Relaxed point defects in MgTeO4 (P2/c)

Each is one defect in a periodic cell, named by the atoms that it adds and removes. Nearby atoms may have rearranged, and its site needn't be the most stable one. Unless it was free, the lattice is the bulk crystal's, which may come from another functional.

Te in place of one O atom (Mg16O63Te17, charge +6), loosely relaxed in r2SCAN:
96
Lattice="9.3779 -5.5994 0.0005 -9.3779 -5.5994 -0.0005 0.5466 -5.5994 -10.0605" pbc="T T T"
O -2.814 -14.57 -9.753
O 1.786 -8.964 -9.753
O 1.653 -12.251 -9.722
O -2.98 -8.967 -9.692
O -2.93 -11.916 -9.587
O 6.272 -11.869 -9.588
O 1.598 -6.272 -9.576
Te 2.978 -13.096 -8.774
Mg 5.153 -10.263 -8.807
Te 2.787 -7.46 -8.761
Te -1.777 -13.049 -8.74
Mg -4.124 -10.46 -8.685
Mg 0.376 -10.184 -8.74
Te -2.018 -7.472 -8.712
Mg 0.32 -4.976 -8.62
O 4.063 -11.855 -8.066
O -5.395 -11.921 -7.96
O -0.574 -11.87 -8.05
O -5.622 -9.084 -7.978
O -0.852 -14.59 -7.914
O -1.003 -8.981 -7.856
O 3.746 -8.985 -7.88
O -0.831 -6.327 -7.922
O 1.786 -13.423 -7.263
O 1.634 -7.828 -7.223
O 6.46 -7.787 -7.215
O 1.511 -10.526 -7.112
O 6.177 -10.462 -7.063
O -3.079 -7.854 -7.117
O 1.487 -4.915 -7.055
O -3.174 -10.573 -6.987
Mg 0.393 -12.051 -6.3
Te -6.716 -9.352 -6.268
Te 2.646 -9.323 -6.3
Te 7.381 -9.305 -6.291
Mg 0.296 -6.482 -6.266
Mg -4.362 -6.415 -6.301
Te -2.014 -9.377 -6.243
Mg 5.022 -6.501 -6.243
O -5.511 -10.49 -5.505
O -0.799 -10.53 -5.51
O 3.821 -10.513 -5.536
O -0.863 -4.912 -5.511
O 3.583 -7.761 -5.406
O -0.991 -13.398 -5.341
O -5.697 -7.778 -5.335
O -1.022 -7.807 -5.339
O -7.797 -8.933 -4.686
O 1.537 -8.947 -4.67
O 6.28 -8.907 -4.724
O -2.997 -9.028 -4.55
O -3.419 -6.296 -4.551
O 1.304 -6.171 -4.603
O 1.438 -11.828 -4.541
O 6.059 -6.245 -4.524
Mg 5.043 -10.252 -4.03
Mg 0.224 -10.413 -3.85
Te -2.155 -7.385 -3.853
Te 2.458 -7.365 -3.867
Mg -4.522 -10.338 -3.781
Te -6.826 -7.455 -3.772
Te 7.251 -7.415 -3.776
Mg 0.177 -4.624 -3.84
O 3.681 -8.886 -3.115
O 3.624 -6.254 -2.989
O -1.116 -6.16 -2.992
O -0.925 -11.879 -2.931
O -5.788 -8.859 -2.808
O -5.681 -6.073 -2.805
O -1.259 -3.378 -2.794
O -0.887 -9.067 -2.564
O 1.199 -7.565 -2.296
O -3.172 -7.879 -2.228
O 6.085 -7.749 -2.167
O 1.493 -2.126 -2.161
O 5.908 -4.991 -2.055
O 1.201 -4.772 -2.103
O 1.528 -10.285 -2.038
O -3.846 -4.723 -1.935
Te 3.437 -9.979 -1.658
Te -2.384 -9.395 -1.261
Mg 4.673 -6.473 -1.278
Mg -0.021 -6.07 -1.347
Te 2.407 -3.705 -1.232
Te -2.384 -3.601 -1.205
Mg 0.005 -1.114 -1.187
Mg -4.508 -6.829 -1.121
Te 0.575 -8.869 -1.041
O -0.943 -10.426 -0.487
O 3.203 -8.232 -0.515
O 3.523 -4.969 -0.48
O -1.253 -7.819 -0.425
O -1.259 -4.85 -0.45
O 3.394 -2.305 -0.264
O -5.79 -5.369 -0.187
O -1.418 -2.191 -0.24

Te in place of one O atom (Mg16O63Te17, charge -2), loosely relaxed in r2SCAN:
96
Lattice="9.3779 -5.5994 0.0005 -9.3779 -5.5994 -0.0005 0.5466 -5.5994 -10.0605" pbc="T T T"
O -2.866 -8.988 -9.757
O 1.701 -11.601 -9.672
O 1.846 -8.956 -9.747
O 6.414 -11.814 -9.622
O -3.075 -11.772 -9.527
O 6.335 -8.825 -9.493
O 1.669 -6.293 -9.534
Te 2.912 -12.901 -8.937
Mg 0.425 -10.363 -8.784
Mg -4.268 -10.339 -8.781
Mg 5.198 -10.303 -8.773
Te -1.933 -7.524 -8.817
Te 2.843 -7.5 -8.799
Te -2.015 -13.017 -8.69
Mg 0.312 -5.069 -8.503
O -5.369 -11.93 -8.01
O 4.071 -11.812 -8.02
O -0.745 -11.896 -7.915
O -5.578 -9.073 -7.851
O -0.956 -9.049 -7.906
O 3.78 -9.019 -7.886
O -0.787 -6.442 -7.877
O -0.979 -14.629 -7.801
O -3.042 -7.862 -7.251
O 1.701 -7.847 -7.224
O 1.714 -13.399 -7.053
O -3.202 -10.549 -7.067
O 1.495 -10.538 -7.08
O 6.163 -10.517 -7.015
O 6.355 -7.771 -7.044
O 1.485 -4.976 -6.987
Mg 0.354 -12.107 -6.273
Te -2.031 -9.372 -6.291
Te 2.672 -9.365 -6.301
Te -6.717 -9.3 -6.338
Mg -4.358 -6.482 -6.282
Mg 4.977 -6.437 -6.267
Te 7.338 -9.339 -6.233
Mg 0.329 -6.545 -6.211
O -5.569 -10.521 -5.534
O -0.834 -10.531 -5.511
O 3.85 -10.535 -5.509
O -0.842 -4.926 -5.491
O -1.059 -7.83 -5.424
O 3.651 -7.832 -5.41
O -5.67 -7.825 -5.333
O 8.357 -7.833 -5.307
O -3.15 -8.989 -4.752
O 1.561 -8.991 -4.754
O -7.762 -9.002 -4.654
O 1.374 -11.905 -4.573
O 6.26 -8.999 -4.637
O -3.279 -6.279 -4.608
O 1.38 -6.263 -4.61
O 6.069 -6.289 -4.591
Mg -4.568 -10.334 -3.875
Mg 4.919 -10.389 -3.797
Mg 0.21 -10.336 -3.804
Te -6.808 -7.467 -3.795
Te -2.124 -7.472 -3.801
Te 2.544 -7.453 -3.827
Te 7.236 -7.44 -3.767
Mg 0.237 -4.719 -3.825
O 3.747 -6.293 -3.081
O -0.984 -11.855 -2.955
O -1.194 -8.983 -2.995
O -5.615 -6.302 -3.004
O -0.96 -6.26 -3.028
O 3.583 -9.035 -2.945
O -5.833 -8.975 -2.84
O -1.148 -3.351 -2.846
O 1.465 -7.737 -2.351
O -3.311 -7.774 -2.304
O 1.365 -10.668 -2.234
O 6.129 -7.807 -2.183
O 5.788 -5.063 -2.237
O 1.465 -2.211 -2.188
O -3.401 -4.919 -2.078
O 1.273 -4.864 -2.112
Te -2.492 -9.464 -1.366
Te 2.555 -9.48 -1.364
Mg -4.529 -6.492 -1.261
Mg 4.725 -6.456 -1.321
Mg 0.117 -6.301 -1.339
Te -2.274 -3.708 -1.282
Te 2.429 -3.712 -1.264
Mg 0.179 -0.871 -1.282
O -5.63 -5.019 -0.533
O 3.63 -4.875 -0.487
O -1.073 -4.842 -0.498
O -0.792 -10.546 -0.381
O -5.997 -7.795 -0.354
O 3.576 -7.746 -0.411
O -1.321 -2.182 -0.325
O -1.423 -7.54 -0.152
Te 0.324 -8.785 -0.037

Te in place of one O atom (Mg16O63Te17, charge -4), loosely relaxed in r2SCAN:
96
Lattice="9.3779 -5.5994 0.0005 -9.3779 -5.5994 -0.0005 0.5466 -5.5994 -10.0605" pbc="T T T"
O 6.544 -11.207 -10.019
O -2.911 -9.121 -9.86
O 1.707 -11.584 -9.685
O 1.826 -8.933 -9.745
O -3.019 -11.743 -9.537
O 1.686 -6.268 -9.544
O 6.254 -8.711 -9.436
Te 2.964 -12.872 -8.993
Mg -4.208 -10.322 -8.794
Mg 0.38 -10.327 -8.778
Mg 5.188 -10.257 -8.8
Te 2.843 -7.492 -8.804
Te -2.008 -7.405 -8.767
Te -2.016 -12.988 -8.657
Mg 0.354 -5.059 -8.49
O -5.342 -11.944 -8.026
O 4.155 -11.821 -8.043
O -0.722 -11.896 -7.901
O -5.591 -9.103 -7.883
O -1.003 -9.043 -7.87
O 3.779 -9.026 -7.898
O -0.993 -14.639 -7.817
O -0.685 -6.443 -7.848
O 1.718 -7.852 -7.223
O 1.513 -10.544 -7.093
O 1.696 -13.403 -7.045
O -3.185 -10.595 -7.05
O 6.187 -10.547 -7.045
O -3.107 -7.944 -6.997
O 6.366 -7.775 -7.018
O 1.499 -4.981 -6.979
Te -6.717 -9.287 -6.36
Mg 0.349 -12.096 -6.255
Te -2.05 -9.364 -6.252
Te 2.684 -9.372 -6.301
Mg 4.987 -6.429 -6.276
Te 7.343 -9.357 -6.233
Mg 0.29 -6.577 -6.182
Mg -4.307 -6.523 -6.242
O -5.578 -10.517 -5.557
O -0.829 -10.548 -5.505
O 3.87 -10.547 -5.523
O -0.835 -4.932 -5.496
O 3.656 -7.839 -5.419
O -1.044 -7.861 -5.344
O 8.355 -7.853 -5.311
O -5.671 -7.828 -5.332
O 1.573 -9.006 -4.753
O 6.251 -9.036 -4.662
O 1.613 -3.402 -4.655
O 1.368 -11.888 -4.568
O -3.11 -9.081 -4.647
O -3.252 -6.347 -4.559
O 1.387 -6.264 -4.624
O 6.058 -6.341 -4.615
Mg -4.574 -10.296 -3.927
Mg 4.964 -10.438 -3.802
Mg 0.142 -10.31 -3.774
Te -6.82 -7.464 -3.806
Te 2.537 -7.459 -3.834
Te 7.221 -7.466 -3.76
Mg 0.201 -4.734 -3.825
Te -2.118 -7.562 -3.682
O 3.733 -6.275 -3.125
O -0.994 -11.875 -2.96
O 3.59 -9.054 -2.965
O -5.641 -6.295 -3.007
O -0.954 -6.264 -3.017
O -5.86 -8.963 -2.851
O -1.12 -8.985 -2.905
O -1.171 -3.369 -2.869
O 5.793 -5.078 -2.379
O 1.479 -7.71 -2.339
O 1.339 -10.682 -2.217
O -3.329 -7.786 -2.242
O 6.097 -7.816 -2.216
O 1.436 -2.195 -2.196
O -3.375 -4.94 -2.118
O 1.257 -4.841 -2.135
Te 2.577 -9.536 -1.383
Mg 4.729 -6.405 -1.396
Mg 0.111 -6.266 -1.36
Mg -4.47 -6.494 -1.28
Te -2.292 -3.718 -1.253
Te 2.39 -3.68 -1.282
Mg 0.122 -0.91 -1.27
Te -2.661 -9.722 -1.117
O -5.64 -5.088 -0.536
O -1.058 -4.862 -0.506
O 3.594 -4.833 -0.52
O -0.768 -10.534 -0.365
O -6.022 -7.78 -0.37
O 3.656 -7.639 -0.37
O -1.324 -2.206 -0.394
Te 0.246 -8.756 -0.07
O -1.383 -7.565 -0.108

Te in place of one O atom (Mg16O63Te17, charge +3, atomic moments summing to 0.9 μB), loosely relaxed in r2SCAN:
96
Lattice="9.3779 -5.5994 0.0005 -9.3779 -5.5994 -0.0005 0.5466 -5.5994 -10.0605" pbc="T T T"
O -2.866 -9.058 -9.753
O 1.816 -14.637 -9.717
O 1.925 -9.04 -9.699
O 6.424 -8.926 -9.663
O 1.702 -11.992 -9.581
O 6.411 -11.922 -9.559
O -3.19 -11.796 -9.6
O 1.668 -6.442 -9.606
Mg 0.481 -13.354 -8.827
Te -2.122 -13.007 -8.793
Mg 5.262 -10.354 -8.77
Mg -4.291 -10.316 -8.798
Mg 0.502 -10.288 -8.803
Te -1.926 -7.635 -8.812
Te 2.944 -7.623 -8.76
Te 3.072 -13.025 -8.736
Te 0.582 -5.109 -8.689
O -0.721 -11.978 -8.038
O -5.472 -11.867 -7.967
O 4.131 -11.782 -7.962
O -0.9 -14.591 -7.938
O -0.916 -9.057 -7.856
O -5.456 -8.919 -7.908
O -0.634 -6.468 -7.947
O 3.874 -9.038 -7.812
O 1.738 -13.294 -7.346
O -2.971 -7.862 -7.192
O 1.755 -7.831 -7.213
O -3.174 -10.594 -7.103
O 1.518 -10.504 -7.068
O 6.374 -7.835 -7.148
O 6.321 -10.559 -7.048
Mg 0.379 -12.014 -6.218
Te -6.657 -9.49 -6.18
Te -2.053 -9.417 -6.247
Te 2.713 -9.382 -6.232
Te 7.454 -9.364 -6.248
Mg -4.309 -6.501 -6.23
Mg 5.034 -6.483 -6.229
Mg 0.282 -6.782 -6.103
O -0.587 -4.911 -5.652
O -0.838 -10.564 -5.49
O 3.886 -10.565 -5.478
O -5.364 -10.562 -5.422
O -5.755 -7.875 -5.389
O 8.395 -7.847 -5.368
O -1.076 -7.909 -5.346
O 3.694 -7.867 -5.342
O 6.355 -9.071 -4.669
O -3.143 -9.026 -4.672
O 1.561 -8.97 -4.702
O -3.273 -6.298 -4.557
O 1.456 -6.277 -4.603
O 1.385 -11.886 -4.512
O 6.097 -6.348 -4.532
O 1.594 -3.392 -4.548
Mg 0.196 -10.358 -3.761
Mg 4.92 -10.375 -3.767
Te -6.817 -7.495 -3.764
Te -2.144 -7.499 -3.752
Te 2.59 -7.481 -3.764
Te 7.274 -7.507 -3.753
Mg 0.261 -4.748 -3.78
Mg -4.444 -10.395 -3.724
O -0.927 -6.299 -3.056
O -0.962 -11.901 -2.959
O -5.638 -6.303 -3.012
O 3.748 -6.32 -2.955
O -1.156 -8.988 -2.878
O 3.516 -9.025 -2.853
O -5.78 -9.005 -2.813
O -1.11 -3.409 -2.83
O 6.161 -7.873 -2.168
O -3.257 -7.822 -2.168
O 1.442 -7.823 -2.186
O 1.519 -2.242 -2.118
O 1.183 -10.533 -2.016
O -3.434 -4.969 -2.047
O 5.909 -5.012 -2.018
O 1.281 -4.938 -2.038
Te -2.333 -9.358 -1.277
Te 2.387 -9.349 -1.293
Mg -4.671 -6.448 -1.295
Mg 0.098 -6.399 -1.342
Te -2.257 -3.794 -1.278
Te 2.486 -3.785 -1.27
Mg 0.118 -1.01 -1.345
Mg 4.787 -6.513 -1.246
O -1.075 -4.95 -0.462
O -5.863 -4.936 -0.471
O 3.624 -4.962 -0.426
O 3.407 -7.833 -0.347
O -1.288 -2.29 -0.291
O 3.436 -2.238 -0.303
O -0.92 -10.713 -0.216
O -1.367 -7.704 -0.221

Te in place of one O atom (Mg16O63Te17, charge +5, atomic moments summing to 0.8 μB), loosely relaxed in r2SCAN:
96
Lattice="9.3779 -5.5994 0.0005 -9.3779 -5.5994 -0.0005 0.5466 -5.5994 -10.0605" pbc="T T T"
O 1.822 -9.037 -9.804
O -2.824 -14.596 -9.719
O 1.856 -14.584 -9.66
O 1.621 -11.826 -9.682
O -2.832 -8.988 -9.729
O 6.313 -11.907 -9.59
O -3.129 -11.911 -9.52
O 1.666 -6.271 -9.51
Mg 0.318 -15.875 -8.951
Te 2.808 -7.604 -8.978
Te -1.847 -13.056 -8.857
Te 2.843 -12.934 -8.917
Mg 0.391 -10.358 -8.844
Mg -4.146 -10.253 -8.826
Mg 5.229 -10.34 -8.839
Te -1.876 -7.484 -8.845
O -0.681 -6.254 -8.116
O -0.733 -11.853 -8.035
O 3.973 -11.781 -8.025
O -0.837 -14.548 -7.891
O 3.753 -8.992 -7.915
O -5.526 -8.816 -7.9
O -5.545 -11.935 -7.842
O -0.885 -8.947 -7.846
O 1.685 -13.218 -7.291
O 6.424 -7.841 -7.268
O -2.91 -7.751 -7.175
O 1.679 -7.836 -7.216
O -3.227 -10.466 -7.088
O 1.443 -10.526 -7.109
O 6.293 -10.507 -7.093
Te 2.464 -6.058 -6.362
Mg -3.972 -12.095 -6.299
Mg 0.25 -12.009 -6.273
Te 2.66 -9.444 -6.335
Te -2.032 -9.336 -6.27
Te 7.405 -9.268 -6.314
Te -6.633 -8.861 -6.285
Mg -0.372 -6.551 -6.272
Mg -4.246 -6.373 -6.329
O -0.672 -4.796 -5.594
O -5.53 -10.54 -5.545
O -0.88 -10.535 -5.493
O 3.955 -10.4 -5.512
O 3.551 -7.537 -5.501
O -1.038 -13.377 -5.377
O -5.642 -7.621 -5.305
O -1.048 -7.945 -5.244
O -3.195 -8.983 -4.712
O 1.651 -8.98 -4.706
O 6.277 -8.962 -4.729
O -7.784 -8.829 -4.676
O 1.421 -6.331 -4.659
O 1.412 -11.783 -4.563
O -3.259 -6.254 -4.582
O 6.068 -6.28 -4.504
Mg 4.974 -10.348 -3.753
Te 7.255 -7.471 -3.751
Mg 0.128 -4.671 -3.769
Mg -4.444 -10.349 -3.744
Mg 0.136 -10.336 -3.744
Te -2.209 -7.495 -3.72
Te -6.863 -7.343 -3.654
Te 2.542 -7.575 -3.615
O -0.936 -6.322 -3.076
O -0.935 -11.905 -2.993
O 3.677 -6.287 -3.003
O -5.862 -8.963 -2.892
O -5.632 -6.215 -2.931
O -1.174 -3.393 -2.862
O -1.237 -9.007 -2.844
O 3.532 -9.025 -2.805
O 1.367 -7.876 -2.164
O -3.302 -7.811 -2.153
O 6.129 -7.827 -2.185
O 1.238 -4.973 -2.149
O 1.43 -2.219 -2.122
O 1.235 -10.562 -2.014
O -3.457 -4.923 -2.023
O 5.876 -4.929 -2.027
Te 2.421 -3.826 -1.35
Te -2.323 -9.354 -1.267
Mg -0.005 -6.452 -1.307
Mg 4.796 -6.484 -1.273
Te -2.279 -3.737 -1.271
Te 2.389 -9.411 -1.179
Mg -4.586 -6.432 -1.23
Mg 0.018 -0.883 -1.247
O -1.14 -10.551 -0.545
O 3.569 -4.964 -0.494
O -1.121 -4.936 -0.508
O -1.309 -7.828 -0.37
O 3.375 -7.82 -0.395
O -5.811 -4.965 -0.382
O 3.431 -2.256 -0.368
O -1.294 -2.238 -0.339

Te in place of one O atom (Mg16O63Te17, charge -1, atomic moments summing to 0.8 μB), loosely relaxed in r2SCAN:
96
Lattice="9.3779 -5.5994 0.0005 -9.3779 -5.5994 -0.0005 0.5466 -5.5994 -10.0605" pbc="T T T"
Te 0.841 -14.302 -10.03
O -2.864 -8.989 -9.755
O 1.618 -11.799 -9.677
O 1.855 -9 -9.739
O -3.077 -11.776 -9.551
O 6.415 -11.819 -9.627
O 6.343 -8.829 -9.561
O 1.67 -6.316 -9.514
Te 2.983 -12.98 -8.851
Mg -4.262 -10.35 -8.78
Mg 0.431 -10.386 -8.799
Mg 5.208 -10.303 -8.784
Te -1.932 -7.529 -8.814
Te 2.849 -7.522 -8.79
Te -2.018 -13.023 -8.723
Mg 0.33 -5.095 -8.472
O -5.364 -11.939 -8.014
O -0.731 -11.925 -7.96
O 4.098 -11.811 -8.007
O -0.951 -9.056 -7.909
O 3.792 -9.029 -7.882
O -0.792 -6.446 -7.87
O -0.981 -14.63 -7.841
O -5.529 -9.07 -7.797
O -3.039 -7.865 -7.245
O 1.703 -7.863 -7.221
O -3.193 -10.561 -7.071
O 1.512 -10.559 -7.102
O 6.357 -7.778 -7.081
O 1.754 -13.397 -7.049
O 6.171 -10.511 -7.022
O 1.506 -4.963 -6.989
Mg 0.357 -12.103 -6.283
Te -2.028 -9.378 -6.296
Te 2.673 -9.378 -6.303
Te -6.704 -9.308 -6.292
Mg -4.335 -6.476 -6.263
Mg 4.986 -6.451 -6.271
Te 7.343 -9.329 -6.244
Mg 0.324 -6.562 -6.208
O -5.569 -10.547 -5.526
O -0.825 -10.536 -5.52
O 3.849 -10.544 -5.504
O -0.83 -4.915 -5.514
O -1.059 -7.837 -5.421
O 3.649 -7.838 -5.416
O -5.663 -7.833 -5.312
O 8.36 -7.82 -5.322
O 1.557 -8.991 -4.757
O -3.143 -8.997 -4.744
O 1.368 -11.9 -4.566
O -7.767 -8.995 -4.648
O 6.266 -8.989 -4.65
O -3.285 -6.284 -4.586
O 1.367 -6.262 -4.608
O 6.07 -6.281 -4.587
Mg -4.581 -10.334 -3.884
Mg 4.922 -10.372 -3.796
Mg 0.204 -10.332 -3.805
Te -6.81 -7.453 -3.781
Te -2.122 -7.48 -3.806
Te 2.538 -7.451 -3.844
Te 7.243 -7.429 -3.769
Mg 0.227 -4.703 -3.837
O 3.724 -6.294 -3.08
O -1.187 -8.967 -2.974
O 3.573 -9.016 -2.956
O -5.614 -6.288 -2.998
O -0.972 -6.249 -3.047
O -0.997 -11.83 -2.931
O -1.149 -3.34 -2.852
O -5.84 -8.967 -2.839
O -3.31 -7.805 -2.274
O 1.458 -7.753 -2.343
O 1.372 -10.631 -2.226
O 6.128 -7.794 -2.19
O 5.707 -5.018 -2.227
O 1.463 -2.198 -2.178
O -3.417 -4.904 -2.067
O 1.267 -4.856 -2.117
Te -2.528 -9.459 -1.386
Te 2.536 -9.412 -1.379
Mg 0.088 -6.25 -1.38
Mg -4.563 -6.467 -1.262
Mg 4.709 -6.461 -1.325
Te -2.279 -3.691 -1.285
Te 2.429 -3.713 -1.266
Mg 0.198 -0.842 -1.266
O -5.693 -4.979 -0.515
O 3.591 -4.905 -0.47
O -1.076 -4.83 -0.504
O 3.577 -7.798 -0.438
O 3.381 -2.205 -0.35
O -0.633 -10.43 -0.306
O -1.454 -7.548 -0.257
O -1.321 -2.163 -0.325

Te in place of one Mg atom (Mg15O64Te17, charge +4), loosely relaxed in r2SCAN:
96
Lattice="9.3779 -5.5994 0.0005 -9.3779 -5.5994 -0.0005 0.5466 -5.5994 -10.0605" pbc="T T T"
O -2.866 -8.992 -9.75
O -2.8 -14.577 -9.713
O 1.839 -8.927 -9.734
O 1.7 -14.68 -9.64
O -3.072 -11.861 -9.602
O 1.623 -11.905 -9.579
O 6.368 -11.864 -9.58
O 1.566 -6.232 -9.57
Te -1.863 -13.003 -8.86
Te 0.478 -15.987 -8.806
Mg -4.231 -10.325 -8.816
Mg 0.479 -10.311 -8.804
Mg 5.189 -10.324 -8.793
Te -1.917 -7.532 -8.838
Te 2.873 -7.534 -8.771
Te 2.822 -13.002 -8.747
O -0.741 -14.679 -7.97
O -5.412 -11.864 -8.031
O -0.666 -11.904 -8.03
O 4.03 -11.859 -8.007
O -0.61 -6.231 -8.039
O -5.618 -8.977 -7.897
O 3.824 -8.992 -7.859
O -0.882 -8.926 -7.876
O 6.517 -7.863 -7.257
O 1.697 -13.417 -7.188
O -2.958 -7.778 -7.214
O 1.72 -7.808 -7.227
O 1.481 -4.932 -7.159
O -3.191 -10.498 -7.089
O 1.522 -10.514 -7.081
O 6.271 -10.524 -7.092
Mg 0.331 -12.034 -6.266
Te 2.69 -9.352 -6.259
Te -6.638 -9.253 -6.26
Te -2.019 -9.336 -6.272
Mg 5.043 -6.471 -6.303
Mg -4.321 -6.425 -6.278
Te 7.382 -9.36 -6.218
Mg 0.337 -6.577 -6.189
O -5.556 -10.534 -5.542
O -0.833 -10.513 -5.519
O 3.881 -10.52 -5.503
O -0.769 -4.934 -5.525
O -5.691 -7.786 -5.362
O -1.04 -7.828 -5.356
O 3.66 -7.815 -5.372
O 8.357 -7.837 -5.367
O -7.787 -8.986 -4.729
O -3.124 -8.976 -4.688
O 1.571 -8.971 -4.694
O 6.258 -8.989 -4.692
O -3.301 -6.253 -4.569
O 1.397 -6.263 -4.553
O 6.055 -6.284 -4.573
O 1.368 -11.883 -4.548
Mg -4.484 -10.359 -3.775
Mg 0.188 -10.333 -3.786
Mg 4.895 -10.343 -3.774
Te 2.564 -7.457 -3.778
Te 7.224 -7.455 -3.768
Te -6.821 -7.439 -3.765
Te -2.148 -7.439 -3.784
Mg 0.223 -4.734 -3.762
O -0.987 -11.861 -2.996
O -5.667 -6.253 -2.981
O -0.958 -6.283 -3.001
O 3.732 -6.284 -2.975
O -5.843 -8.976 -2.862
O 3.532 -8.99 -2.855
O -1.159 -3.371 -2.855
O -1.179 -8.986 -2.822
O -3.278 -7.786 -2.187
O 1.43 -7.838 -2.18
O 6.127 -7.815 -2.175
O 1.45 -2.231 -2.193
O 1.179 -10.535 -2.023
O -3.47 -4.921 -2.044
O 1.243 -4.915 -2.028
O 5.965 -4.935 -2.007
Mg 0.073 -0.979 -1.36
Te 2.406 -9.361 -1.331
Te -2.328 -9.253 -1.293
Mg -4.647 -6.425 -1.271
Mg 0.078 -6.435 -1.283
Te -2.279 -3.752 -1.291
Te 2.43 -3.737 -1.277
Mg 4.744 -6.471 -1.246
O -5.86 -4.924 -0.456
O -1.111 -4.914 -0.467
O 3.602 -4.898 -0.458
O -1.071 -10.532 -0.391
O -1.288 -7.818 -0.361
O 3.27 -7.863 -0.291
O -6.01 -7.778 -0.335
O -1.31 -2.208 -0.322

Te in place of one Mg atom (Mg15O64Te17, charge +2), loosely relaxed in r2SCAN:
96
Lattice="9.3779 -5.5994 0.0005 -9.3779 -5.5994 -0.0005 0.5466 -5.5994 -10.0605" pbc="T T T"
O 1.92 -14.553 -9.806
O -2.843 -9.011 -9.737
O 1.847 -8.968 -9.737
O 6.539 -8.997 -9.707
O -3.065 -11.881 -9.598
O 1.656 -11.891 -9.588
O 6.373 -11.876 -9.571
O 1.605 -6.297 -9.593
Te 0.479 -15.976 -8.805
Te -1.912 -13.043 -8.779
Te 2.868 -13.044 -8.829
Mg 0.479 -10.351 -8.805
Mg -4.218 -10.347 -8.818
Mg 5.176 -10.346 -8.792
Te -1.901 -7.534 -8.822
Te 2.859 -7.535 -8.786
O -5.413 -11.877 -8.039
O -0.7 -11.888 -8.022
O 4.022 -11.88 -8.013
O -0.648 -6.299 -8.015
O -5.58 -8.997 -7.903
O -0.89 -8.968 -7.872
O 3.801 -9.011 -7.872
O -0.962 -14.551 -7.803
O 1.703 -13.469 -7.259
O -2.961 -7.796 -7.206
O 1.707 -7.825 -7.232
O 6.352 -7.799 -7.198
O -3.186 -10.503 -7.081
O 1.511 -10.527 -7.072
O 6.201 -10.515 -7.06
O 1.562 -4.998 -7.016
Mg 0.329 -12.062 -6.284
Te -6.644 -9.289 -6.278
Te -2.012 -9.34 -6.271
Te 2.677 -9.349 -6.27
Mg -4.336 -6.438 -6.281
Mg 5.021 -6.441 -6.289
Te 7.315 -9.32 -6.219
Mg 0.324 -6.534 -6.19
O -5.501 -10.498 -5.514
O -0.826 -10.511 -5.506
O 3.865 -10.515 -5.5
O -0.822 -4.898 -5.521
O -5.71 -7.782 -5.379
O -1.036 -7.822 -5.355
O 3.649 -7.8 -5.394
O 8.309 -7.807 -5.345
O -7.787 -8.975 -4.723
O -3.118 -8.976 -4.686
O 1.571 -8.966 -4.699
O 6.228 -8.978 -4.651
O 1.367 -11.883 -4.558
O -3.309 -6.272 -4.559
O 6.049 -6.271 -4.553
O 1.384 -6.259 -4.546
Mg 4.895 -10.355 -3.774
Mg -4.484 -10.338 -3.774
Mg 0.207 -10.327 -3.773
Te -6.827 -7.451 -3.777
Te -2.142 -7.452 -3.773
Te 2.57 -7.441 -3.793
Te 7.218 -7.441 -3.754
Mg 0.205 -4.728 -3.775
O -0.973 -11.858 -3.003
O -5.659 -6.272 -2.991
O -0.956 -6.284 -2.992
O 3.739 -6.271 -2.994
O -5.85 -8.975 -2.864
O 3.562 -8.978 -2.898
O -1.179 -8.974 -2.827
O -1.16 -3.366 -2.85
O -3.259 -7.782 -2.17
O 1.477 -7.808 -2.204
O 6.139 -7.799 -2.154
O 1.446 -2.223 -2.194
O 1.233 -10.499 -2.026
O -3.454 -4.916 -2.048
O 1.237 -4.912 -2.042
O 5.911 -4.898 -2.034
Mg 0.084 -0.935 -1.359
Te -2.323 -9.288 -1.273
Te 2.474 -9.32 -1.331
Mg 0.08 -6.464 -1.265
Mg -4.632 -6.437 -1.269
Mg 4.767 -6.441 -1.258
Te -2.266 -3.749 -1.278
Te 2.423 -3.74 -1.277
O -1.15 -10.595 -0.534
O -5.79 -4.915 -0.489
O -1.1 -4.927 -0.477
O 3.596 -4.903 -0.466
O 3.434 -7.799 -0.35
O -1.294 -7.868 -0.29
O -1.297 -2.225 -0.317
O 3.371 -2.195 -0.343
